Relaxed structures from a DFT study of the reaction SiH2Cl2(g) → SiH2Cl* + Cl* (dissociative adsorption) at two neighbouring top atoms (bare Si and bare Si) on otherwise H-covered Si(111)

They can include metastable forms and reference structures, such as a clean host or a free molecule. Learned potentials proposed many of the starting structures, and made any amorphous part.

A slab (Cl2H18Si73), relaxed in r2SCAN+rVV10 with the first 27 atoms held:
93
Lattice="11.5311 0 0 -5.7655 9.9862 0 0 0 30" pbc="T T F"
H 0 0 6
H 3.844 0 6
H 7.687 0 6
H -1.922 3.329 6
H 1.922 3.329 6
H 5.765 3.329 6
H -3.844 6.657 6
H 0 6.657 6
H 3.844 6.657 6
Si 0 0 7.49
Si 3.844 0 7.49
Si 7.687 0 7.49
Si -1.922 3.329 7.49
Si 1.922 3.329 7.49
Si 5.765 3.329 7.49
Si -3.844 6.657 7.49
Si 0 6.657 7.49
Si 3.844 6.657 7.49
Si 0 2.219 8.275
Si 3.844 2.219 8.275
Si 7.687 2.219 8.275
Si -1.922 5.548 8.275
Si 1.922 5.548 8.275
Si 5.766 5.548 8.275
Si -3.844 8.877 8.275
Si 0 8.877 8.275
Si 3.844 8.877 8.275
Si 0 2.22 10.626
Si 3.844 2.219 10.625
Si 7.688 2.218 10.624
Si -1.921 5.548 10.626
Si 1.921 5.548 10.627
Si 5.765 5.546 10.621
Si -3.842 8.879 10.62
Si 0.001 8.878 10.624
Si 3.843 8.878 10.624
Si 1.922 1.11 11.411
Si 5.766 1.11 11.412
Si 9.61 1.11 11.414
Si 0.001 4.438 11.418
Si 3.844 4.438 11.411
Si 7.687 4.438 11.407
Si -1.921 7.769 11.405
Si 1.923 7.767 11.413
Si 5.769 7.766 11.397
Si 5.773 7.765 13.744
Si 1.921 1.109 13.766
Si 5.767 1.11 13.765
Si 9.612 1.11 13.77
Si -0.002 4.439 13.777
Si 3.844 4.438 13.766
Si 7.685 4.438 13.758
Si -1.923 7.772 13.756
Si 1.924 7.767 13.768
Si 3.844 0.001 14.55
Si -3.841 6.657 14.539
Si -0.004 6.663 14.549
Si 3.855 6.661 14.536
Si 5.768 9.978 14.544
Si 7.69 0 14.553
Si 1.922 3.328 14.555
Si 5.767 3.329 14.55
Si 9.605 3.33 14.554
Si 3.846 0 16.902
Si 7.691 0 16.905
Si -1.921 3.328 16.912
Si 1.927 3.317 16.924
Si 5.77 3.327 16.903
Si -3.835 6.656 16.889
Si -0.006 6.663 16.907
Si 3.864 6.664 16.892
Si 5.77 9.975 16.902
Si 0 2.206 17.602
Si 1.933 5.553 17.552
Si 3.855 2.215 17.677
Si 7.689 2.217 17.672
Si -1.921 5.547 17.673
Si 5.779 5.547 17.66
Si -3.837 8.87 17.665
Si 0.003 8.881 17.669
Si 3.846 8.876 17.669
H 3.862 2.21 19.172
H 7.682 2.215 19.167
H -1.941 5.566 19.167
H 5.785 5.559 19.155
H -3.837 8.86 19.16
H -0.002 8.887 19.165
H 3.849 8.867 19.165
H 3.375 5.069 20.351
H 1.67 6.843 20.51
Cl 0.665 4.141 20.695
Si 2.138 5.535 21.002
Cl 2.496 5.692 23.009

A slab (Cl2H18Si73), relaxed in r2SCAN+rVV10 with the first 27 atoms held:
93
Lattice="11.5311 0 0 -5.7655 9.9862 0 0 0 30" pbc="T T F"
H 0 0 6
H 3.844 0 6
H 7.687 0 6
H -1.922 3.329 6
H 1.922 3.329 6
H 5.765 3.329 6
H -3.844 6.657 6
H 0 6.657 6
H 3.844 6.657 6
Si 0 0 7.49
Si 3.844 0 7.49
Si 7.687 0 7.49
Si -1.922 3.329 7.49
Si 1.922 3.329 7.49
Si 5.765 3.329 7.49
Si -3.844 6.657 7.49
Si 0 6.657 7.49
Si 3.844 6.657 7.49
Si 0 2.219 8.275
Si 3.844 2.219 8.275
Si 7.687 2.219 8.275
Si -1.922 5.548 8.275
Si 1.922 5.548 8.275
Si 5.766 5.548 8.275
Si -3.844 8.877 8.275
Si 0 8.877 8.275
Si 3.844 8.877 8.275
Si -0.001 2.22 10.626
Si 3.843 2.219 10.625
Si 7.688 2.218 10.624
Si -1.921 5.547 10.626
Si 1.921 5.547 10.627
Si 5.765 5.545 10.621
Si -3.843 8.877 10.619
Si 0.001 8.876 10.624
Si 3.843 8.876 10.625
Si 1.921 1.109 11.409
Si 5.766 1.109 11.411
Si 9.61 1.109 11.413
Si 0.001 4.438 11.419
Si 3.843 4.437 11.412
Si 7.687 4.437 11.406
Si -1.922 7.768 11.404
Si 1.923 7.765 11.415
Si 5.768 7.764 11.396
Si 5.771 7.761 13.744
Si 1.92 1.108 13.763
Si 5.766 1.109 13.764
Si 9.611 1.109 13.768
Si -0.001 4.438 13.778
Si 3.843 4.438 13.768
Si 7.685 4.436 13.758
Si -1.924 7.77 13.754
Si 1.924 7.764 13.77
Si 3.843 0 14.546
Si 5.766 3.327 14.55
Si -3.841 6.656 14.538
Si 3.854 6.659 14.544
Si 5.767 9.974 14.539
Si 1.922 3.326 14.557
Si 9.604 3.329 14.553
Si -0.005 6.662 14.55
Si 1.924 9.985 14.551
Si 3.844 0 16.897
Si 1.927 3.316 16.924
Si 5.769 3.326 16.902
Si 9.609 3.326 16.913
Si -3.838 6.653 16.888
Si -0.002 6.66 16.908
Si 3.858 6.656 16.901
Si 1.927 9.985 16.902
Si 5.767 9.966 16.895
Si -0.001 2.198 17.585
Si 1.931 5.547 17.572
Si 3.854 2.213 17.677
Si 7.688 2.215 17.671
Si -1.921 5.547 17.67
Si 5.778 5.543 17.664
Si -3.838 8.868 17.661
Si 0.002 8.882 17.662
Si 3.844 8.871 17.67
H 3.862 2.206 19.172
H 7.681 2.213 19.166
H 5.796 5.548 19.159
H -1.943 5.566 19.165
H -3.839 8.862 19.157
H -0.006 8.9 19.158
H 3.847 8.873 19.166
H 0.716 6.774 20.379
Cl 0.544 3.925 20.746
Cl 3.294 5.781 21.199
Si 1.255 5.761 21.302
H 0.861 5.996 22.702
